Relaxed surfaces of Ni4Co3AsSi13 (R3)

Miller indices refer to the conventional cell with roughly a = 10.0 Å, c = 9.3 Å. A slab's termination, or an adsorbate's site, needn't be the most stable one. Unless it was free, the lattice is the bulk crystal's, which may come from another functional.

A (3-1-21) slab (4 As, 12 Co, 16 Ni and 52 Si atoms), relaxed in r2SCAN with the first 42 atoms held:
84
Lattice="6.5726 0 0 -3.2696 13.2909 0 0 0 24.9272" pbc="T T F"
Si -0.002 3.825 10.135
As 3.301 5.71 10.133
Si 0.019 7.573 10.118
Si 3.282 9.491 10.108
Si 0.035 11.411 10.118
Si 3.287 13.276 10.139
Si 3.306 1.907 10.15
Co 4.392 0.004 10.901
Ni 1.093 1.892 10.884
Co 4.388 3.802 10.911
Co 1.102 5.707 10.9
Ni 4.417 7.639 10.919
Ni 1.09 9.486 10.903
Ni -2.174 11.373 10.903
Si 5.484 1.941 11.632
Si 2.175 3.778 11.684
Si -1.033 5.683 11.694
Si 2.171 7.62 11.722
Si -1.075 9.509 11.682
Si 2.211 11.365 11.666
Si -1.096 13.282 11.654
As 4.391 0.017 13.231
Si 1.109 1.88 13.216
Si 4.372 3.798 13.206
Si 1.125 5.717 13.216
Si 4.377 7.583 13.237
Si 1.126 9.504 13.248
Si -2.182 11.423 13.233
Co 2.192 0.013 13.997
Ni 5.506 1.945 14.017
Ni 2.18 3.792 14.001
Ni -1.084 5.68 14
Co 2.212 7.601 13.999
Ni -1.087 9.489 13.982
Co 2.208 11.4 14.009
Si 3.305 9.538 14.73
Si 3.261 1.927 14.819
Si 0.015 3.815 14.779
Si 3.301 5.672 14.764
Si -0.006 7.589 14.751
Si -0.004 11.375 14.782
Si -3.212 13.281 14.792
As 2.197 11.372 6.985
Si 5.46 1.902 7.133
Si -1.119 5.697 7.141
Si 2.22 3.835 7.152
Si 2.233 7.586 7.204
Si -1.093 9.516 7.205
Si -1.062 13.262 7.195
Ni -0.003 0.017 7.827
Ni 3.276 1.891 7.808
Ni 0.008 3.782 7.795
Co 3.303 5.691 7.835
Ni 0.018 7.59 7.8
Co 0.011 11.396 7.849
Co 3.293 9.501 7.861
Si 1.078 5.683 8.538
Si 4.405 7.626 8.516
Si 4.372 0.001 8.6
Si 1.097 1.902 8.554
Si 4.4 3.768 8.552
Si 1.102 9.496 8.568
Si -2.167 11.388 8.572
Si 2.209 0.021 16.321
Si 5.471 1.884 16.348
Si -1.087 5.714 16.344
As 2.221 7.623 16.328
Si -1.071 9.492 16.337
Si 2.204 11.407 16.324
Si 2.196 3.809 16.35
Co 3.29 1.907 17.074
Ni -0.012 3.784 17.078
Co 3.294 5.705 17.059
Co 0.02 7.609 17.051
Ni 3.325 9.535 17.107
Ni 0.019 11.404 17.098
Ni -3.262 13.288 17.11
Si 4.349 3.814 17.71
Si 4.366 0.04 17.76
Si 1.131 1.911 17.756
Si 1.091 5.677 17.77
Si 4.46 7.559 17.783
Si 1.083 9.505 17.809
Si -2.16 11.413 17.775

A (0001) slab (4 As, 12 Co, 16 Ni and 52 Si atoms), relaxed in r2SCAN with the first 42 atoms held:
84
Lattice="10.0361 0 0 5.0181 8.6915 0 0 0 24.9243" pbc="T T F"
Si 9.321 2.088 10.112
Si 13.604 7.028 10.112
Si 7.184 8.267 10.112
Si 5.768 0.783 10.157
Si 2.812 3.305 10.157
Si 6.474 4.604 10.157
Si 10.036 5.794 10.153
Co 7.884 0.421 10.919
Co 1.441 1.653 10.919
Ni 8.611 4.149 10.898
Ni 12.173 5.382 10.898
Co 5.729 6.617 10.919
Ni 9.324 7.851 10.898
Ni 5.018 2.897 10.965
As 0 0 11.705
Si 3.567 1.232 11.672
Si 7.186 2.473 11.672
Si 10.75 3.706 11.71
Si 4.301 4.986 11.672
Si 7.87 6.22 11.71
Si 11.488 7.457 11.71
Si 8.586 4.131 13.214
Si 12.202 5.37 13.214
Si 9.321 7.882 13.214
Si 7.83 0.407 13.259
Si 1.456 1.707 13.259
Si 5.018 2.897 13.256
Si 5.768 6.577 13.259
Ni 3.593 1.252 14
Ni 7.155 2.485 14
Co 10.747 3.72 14.021
Ni 4.306 4.954 14
Co 7.884 6.216 14.021
Co 11.477 7.448 14.021
Ni 0 0 14.067
Si 5.732 0.808 14.812
Si 9.319 2.089 14.774
Si 2.852 3.323 14.812
Si 6.47 4.56 14.812
As 10.036 5.794 14.807
Si 13.603 7.026 14.774
Si 7.186 8.268 14.774
Si 0 0 7.123
Si 3.574 1.237 7.127
Si 7.178 2.477 7.127
Si 4.302 4.978 7.127
Si 10.79 3.72 7.172
Si 7.863 6.179 7.172
Si 11.455 7.484 7.172
Ni 9.338 2.066 7.792
Ni 10.036 5.794 7.841
Ni 13.614 7.054 7.792
Ni 7.156 8.264 7.792
Co 5.737 0.821 7.86
Co 2.861 3.313 7.86
Co 6.457 4.558 7.86
Si 7.887 0.428 8.594
Si 1.445 1.647 8.594
As 5.018 2.897 8.601
Si 8.593 4.128 8.561
Si 12.201 5.378 8.561
Si 5.722 6.616 8.594
Si 9.315 7.877 8.561
Si 3.583 1.248 16.335
Si 7.164 2.479 16.335
Si 4.307 4.965 16.335
Si 0 0 16.374
Si 10.77 3.697 16.383
Si 7.853 6.207 16.383
Si 11.485 7.479 16.383
Co 5.727 0.827 17.081
Ni 9.315 2.06 17.107
Co 2.871 3.318 17.081
Co 6.456 4.546 17.081
Ni 13.631 7.037 17.107
Ni 7.162 8.286 17.107
Ni 10.036 5.794 17.184
Si 7.855 0.425 17.758
Si 1.458 1.676 17.758
Si 8.585 4.138 17.762
Si 12.196 5.366 17.762
Si 5.741 6.591 17.758
Si 9.327 7.879 17.762
As 5.018 2.897 17.899

A (3-1-24) slab (6 As, 18 Co, 24 Ni and 78 Si atoms), relaxed in r2SCAN with the first 42 atoms held:
126
Lattice="6.5726 0 0 2.1798 21.6844 0 0 0 23.5851" pbc="T T F"
Co 3.281 0.004 10.846
As 5.481 0.771 10.85
Si 3.263 2.348 10.826
Co 5.482 3.101 10.839
Si 1.074 3.862 10.821
Si 3.289 6.981 10.815
Ni 3.273 9.313 10.828
Si 5.485 10.047 10.844
Si 3.285 11.614 10.85
Ni 5.449 12.392 10.828
Si 7.642 13.187 10.834
Si 5.445 14.709 10.815
Co 7.658 15.482 10.84
Si 7.66 17.825 10.807
Ni 3.276 18.588 10.816
Si 3.327 20.894 10.822
Si 5.441 5.378 10.86
Ni 1.114 6.18 10.879
Si 1.092 8.565 10.877
Si 3.268 16.258 10.864
Si 5.485 19.373 10.855
Si 2.199 0.784 12.713
Ni 2.183 3.116 12.727
Si 4.395 3.85 12.743
Si 2.195 5.416 12.748
Ni 4.359 6.194 12.726
Si 6.552 6.99 12.733
Si 4.355 8.512 12.714
Co 6.568 9.285 12.739
Si 6.57 11.627 12.706
Ni 2.186 12.391 12.715
Si 2.237 14.697 12.721
Co 4.371 15.492 12.745
As 6.571 16.258 12.749
Si 4.353 17.835 12.725
Co 6.572 18.588 12.738
Si 2.164 19.35 12.72
Si 6.574 2.368 12.775
Si 2.178 10.06 12.762
Si 4.395 13.175 12.753
Si 6.531 20.865 12.758
Ni 2.203 21.668 12.778
As 7.771 13.09 6.83
Ni 3.279 0.02 7.045
Si 5.56 0.723 7.044
Si 3.191 2.383 7.005
Ni 5.455 3.099 7.03
Si 1.162 3.849 7.001
Si 5.377 5.467 6.964
Si 3.354 6.896 7.034
Si 0.998 8.598 6.965
Ni 3.259 9.282 7.028
Si 5.534 10.007 7.045
Si 5.389 14.78 7.021
Si 3.326 16.227 7.026
Si 7.613 17.82 7.03
Si 5.556 19.311 6.995
Si 3.198 20.983 7.043
Co 1.108 6.19 7.069
Si 3.294 11.622 7.081
Co 5.467 12.372 7.103
Co 7.673 15.487 7.106
Ni 3.288 18.611 7.065
Si 2.185 0.769 8.924
Si 6.575 2.341 8.858
Si 4.399 3.886 8.909
Si 2.241 5.417 8.87
As 6.584 6.958 8.896
Si 4.35 8.534 8.882
Si 2.148 10.048 8.876
Si 6.533 11.577 8.913
Si 4.387 13.185 8.876
Si 2.169 14.75 8.936
Si 6.59 16.24 8.907
Si 4.377 17.819 8.888
Si 2.172 19.392 8.893
Si 6.543 20.903 8.87
Co 0.007 -0.002 9.019
Ni 2.188 3.107 8.986
Co 4.387 6.199 9.024
Co 6.566 9.283 9.027
Ni 2.176 12.39 8.998
Ni 4.362 15.516 9.012
Ni 6.554 18.585 8.99
Ni 1.106 6.201 14.543
Co 5.472 3.101 14.591
Co 3.298 9.293 14.562
Co 5.471 12.39 14.562
Ni 7.68 15.456 14.594
Ni 3.264 18.593 14.563
Ni 5.45 21.679 14.56
Si 5.456 0.789 14.685
Si 3.292 2.335 14.66
Si 1.106 3.869 14.703
Si 5.482 5.412 14.658
Si 3.328 6.978 14.701
Si 1.159 8.507 14.663
As 5.49 10.064 14.686
Si 3.256 11.629 14.667
Si 7.639 13.141 14.671
Si 5.425 14.669 14.711
Si 3.283 16.265 14.66
Si 7.644 17.85 14.72
Si 5.485 19.326 14.674
Si 3.282 20.896 14.699
Si 6.621 2.333 16.47
Co 2.232 3.089 16.48
Si 2.136 5.481 16.544
Co 4.428 6.194 16.481
Si 6.671 6.922 16.537
Si 2.316 9.994 16.543
Ni 2.167 12.383 16.533
Si 4.428 13.086 16.544
Ni 4.324 15.473 16.53
Si 6.594 16.226 16.544
Co 6.533 18.572 16.495
Si 6.494 20.929 16.547
Ni 2.182 21.67 16.51
Si 2.265 0.736 16.557
Si 4.303 8.507 16.593
Ni 6.632 9.289 16.56
Si 6.477 11.724 16.613
Si 2.07 14.76 16.582
Si 4.296 17.866 16.555
Si 2.212 19.289 16.572
As 4.546 3.782 16.775

A (41-50) slab (6 As, 18 Co, 24 Ni and 78 Si atoms), relaxed in r2SCAN with the first 42 atoms held:
126
Lattice="9.3067 0 0 3.1022 15.3304 0 0 0 23.5958" pbc="T T F"
Ni 0.05 0 10.841
Si 2.341 0 10.841
As 6.995 0 10.841
Si 0.757 2.209 10.835
Ni 3.085 2.177 10.841
Si 5.402 2.207 10.834
Ni 6.187 4.387 10.83
Co 9.311 6.578 10.84
Si 5.402 8.745 10.83
Si 10.064 8.745 10.828
Co 6.209 10.946 10.835
Si 3.897 10.951 10.822
Si 8.549 10.992 10.803
Co 9.311 13.137 10.848
Si 11.651 13.087 10.824
Si 3.86 4.377 10.861
Si 8.504 4.378 10.86
Si 2.345 6.582 10.896
Si 7 6.587 10.852
Ni 3.085 8.766 10.853
Si 7 13.123 10.85
Si 3.897 1.112 12.748
Co 6.209 1.102 12.737
Si 2.3 3.27 12.727
Si 6.962 3.27 12.725
Ni 9.29 3.291 12.75
Co 3.107 5.471 12.732
Si 5.447 5.516 12.7
Si 10.102 5.476 12.718
Si 3.897 7.648 12.747
Si 8.549 7.612 12.721
Co 6.209 7.662 12.745
Si 2.341 9.855 12.738
As 6.995 9.855 12.738
Ni 9.357 9.855 12.738
Ni 3.085 12.032 12.737
Si 5.402 12.062 12.73
Si 10.064 12.064 12.731
Ni 6.187 14.243 12.726
Si 8.549 1.107 12.792
Si 3.86 14.232 12.757
Si 8.504 14.234 12.756
As 3.798 11.072 6.82
Ni 0.028 0.013 7.042
Si 6.942 0.094 7.041
Si 5.47 2.1 7.047
Si 0.747 2.296 7.026
Si 8.538 4.271 6.984
Ni 6.174 4.367 7.049
Si 3.785 4.457 7.019
Si 2.366 6.56 6.975
Si 6.941 6.65 7.022
Si 5.462 8.665 7.013
Si 10.04 8.779 7.038
Si 8.577 10.891 7.036
Si 6.946 13.216 7.047
Si 5.51 15.277 7.028
Co 3.116 2.19 7.059
Co 9.267 6.567 7.09
Co 3.081 8.777 7.105
Ni 6.217 10.964 7.087
Ni 9.315 13.15 7.063
Si 11.647 13.136 7.09
Si 8.552 1.139 8.847
Si 3.9 1.116 8.876
Si 2.344 3.226 8.872
Si 7 3.271 8.896
Si 5.43 5.469 8.88
As 10.079 5.478 8.901
Si 3.847 7.693 8.889
Si 8.499 7.672 8.902
Si 2.317 9.865 8.913
Si 6.957 9.85 8.925
Si 10.106 12.058 8.921
Si 3.877 14.224 8.887
Si 8.515 14.231 8.889
Co 6.207 1.107 9.02
Co 9.31 3.285 9.027
Ni 3.134 5.481 9.024
Ni 6.176 7.651 9.016
Ni 9.287 9.86 9.002
Co 3.12 12.039 8.986
Si 5.425 12.049 8.963
Ni 6.198 14.243 9.026
Co 6.203 10.962 14.549
Si 2.323 0.037 14.65
Co 3.107 2.195 14.556
Ni 6.238 4.391 14.555
Ni 9.294 6.554 14.569
Ni 3.081 8.777 14.565
Ni 9.287 13.139 14.575
Co 3.117 15.318 14.586
Si 10.103 15.323 14.646
Si 5.441 2.14 14.652
Si 0.806 2.179 14.685
As 3.872 4.393 14.675
Si 8.54 4.38 14.684
Si 2.306 6.591 14.673
Si 6.971 6.599 14.667
Si 5.396 8.761 14.704
Si 10.058 8.766 14.71
Si 8.545 10.948 14.749
Si 3.896 10.978 14.697
Si 6.955 13.123 14.677
Si 11.628 13.137 14.675
Ni 6.202 1.089 16.515
Si 8.539 1.082 16.476
Si 3.835 1.192 16.52
Ni 9.287 3.292 16.52
Si 6.908 3.363 16.549
Co 3.092 5.494 16.493
Ni 6.206 7.664 16.524
Si 2.355 9.845 16.549
Co 9.304 9.835 16.511
Si 6.954 9.926 16.521
Si 5.479 11.933 16.54
Co 3.099 12.066 16.479
Si 8.581 14.164 16.546
Ni 6.219 14.254 16.509
Si 2.341 3.203 16.592
Si 5.482 5.425 16.608
Si 10.063 5.554 16.564
Si 8.587 7.6 16.562
Si 3.808 7.745 16.556
Si 10.05 12.072 16.558
As 3.799 14.367 16.759
